Relaxed structures: amorphous Ta50Bi27Nb23 oxide

A learned potential made each cell by melting and quenching, and DFT then relaxed it at 0 K.

A cell of the glass, with its volume free (Bi8Nb7O67Ta15), relaxed in r2SCAN+rVV10:
97
Lattice="11.1722 0 0 0 11.1722 0 0 0 11.1722" pbc="T T T"
Ta 9.824 5.493 0.007
Ta 4.259 8.409 0.047
O 1.922 3.034 0.359
O 10.06 10.207 0.471
Ta 6.495 0.371 0.695
O 4.88 1.342 0.714
O 0.974 0.363 0.823
O 0.374 5.986 0.875
Nb 2.787 1.196 0.984
O 7.381 2.149 1.01
O 7.997 8.691 1.104
O 5.445 9.871 1.095
Nb 1.486 7.466 1.543
Ta 9.093 2.881 1.659
O 9.086 5.064 1.774
O 9.817 1.181 1.914
O 3.483 8.283 1.885
Bi 5.366 3.325 1.973
O 0.785 9.11 2.017
O 3.264 10.928 2.078
O 7.484 11.115 2.23
O 4.754 5.43 2.288
Ta 10.877 10.779 2.272
O 3.319 2.506 2.418
Bi 1.781 4.216 2.399
O 10.937 3.425 2.594
O 5.855 8.064 2.826
Nb 7.382 9.301 2.857
O 1.995 6.517 2.982
Ta 4.239 9.613 3.139
O 10.236 7.158 3.206
O 9.551 9.71 3.151
O 8.24 3.377 3.366
O 0.594 0.324 3.734
Bi 9.926 4.99 3.812
Nb 5.081 6.462 3.778
O 5.819 10.312 3.897
O 5.756 2.857 4.017
O 6.758 6.103 4.511
O 4.013 8.075 4.525
O 3.026 10.228 4.521
Ta 9.98 8.309 4.645
O 7.888 8.688 4.574
O 1.68 4.003 4.668
O 8.3 1.286 4.993
O 4.017 5.491 4.95
O 0.702 8.239 5.079
Nb 7.215 2.92 5.15
Bi 1.705 0.93 5.392
O 8.649 4.194 5.725
O 9.304 6.874 5.779
Nb 2.452 8.695 5.769
O 10.078 9.952 5.778
Ta 2.53 4.904 6.061
Ta 9.334 0.387 6.257
O 10.943 1.483 6.303
Ta 7.716 5.909 6.321
O 6.339 4.394 6.354
Bi 6.006 9.325 6.42
O 2.451 6.838 6.544
O 1.592 10.293 6.557
O 6.365 1.971 6.723
O 3.722 3.722 6.944
O 7.772 10.567 7.03
O 0.863 4.956 7.13
O 6.545 7.253 7.21
O 3.763 9.05 7.175
O 8.884 1.365 7.903
Nb 5.458 3.482 7.912
O 5.528 10.905 8.018
Bi 10.596 3.112 8.091
O 8.215 5.601 8.109
O 1.534 2.567 8.193
Ta 7.083 0.751 8.409
Bi 3.166 10.838 8.394
Bi 1.082 6.416 8.716
O 5.662 5.113 8.773
O 6.657 2.453 9.117
O 9.798 10.063 9.249
O 4.261 2.901 9.344
Ta 6.886 6.561 9.268
O 7.551 8.376 9.37
O 1.377 10.07 9.391
O 2.453 5.028 9.506
O 10.805 5.02 9.549
O 10.897 1.56 9.661
Ta 2.471 3.16 9.681
O 4.031 9.677 9.965
Ta 0.025 11.022 10.192
O 7.335 11.104 10.218
O 2.812 1.088 10.293
O 5.417 7.159 10.488
O 7.969 5.91 10.648
O 10.051 7.475 10.564
Ta 8.919 8.93 10.578
O 2.512 7.553 11
O 9.575 3.536 11.106
